Relaxed point defects in ZnTi3N2 (P63/mmc)

Each is one defect in a periodic cell, named by the atoms that it adds and removes. Nearby atoms may have rearranged, and its site needn't be the most stable one. Unless it was free, the lattice is the bulk crystal's, which may come from another functional.

One interstitial H atom (HN12Ti18Zn6), relaxed in r2SCAN with the lattice free:
37
Lattice="-4.5258 -2.613 0 9.0517 0 0 0 0 17.9839" pbc="T T T"
Ti 4.528 -2.587 -0.001
Ti 3.05 -0.027 -0.001
Ti 6.006 -0.027 -0.001
N 0.002 -1.776 1.246
N 3.041 -1.739 1.246
N 6.015 -1.739 1.246
Ti -1.506 -0.88 2.248
Ti 1.511 -0.88 2.248
Ti 4.528 -0.88 2.536
Zn -1.856 -2.42 4.485
Zn 1.861 -2.42 4.485
H 4.528 -0.88 4.485
Zn 0.002 -0.413 4.485
Ti 4.528 -0.88 6.434
Ti -1.506 -0.88 6.722
Ti 1.511 -0.88 6.722
N 0.002 -1.776 7.725
N 3.041 -1.739 7.725
N 6.015 -1.739 7.725
Ti 4.528 -2.587 8.971
Ti 3.05 -0.027 8.971
Ti 6.006 -0.027 8.971
N -1.506 -0.88 10.234
N 1.511 -0.88 10.234
N 4.528 -0.88 10.223
Ti 0.002 -1.761 11.291
Ti -3.024 -1.746 11.291
Ti 3.028 -1.746 11.291
Zn -1.533 -2.607 13.477
Zn 1.538 -2.607 13.477
Zn 0.002 -0.04 13.477
Ti 0.002 -1.761 15.663
Ti -3.024 -1.746 15.663
Ti 3.028 -1.746 15.663
N -1.506 -0.88 16.72
N 1.511 -0.88 16.72
N 4.528 -0.88 16.731
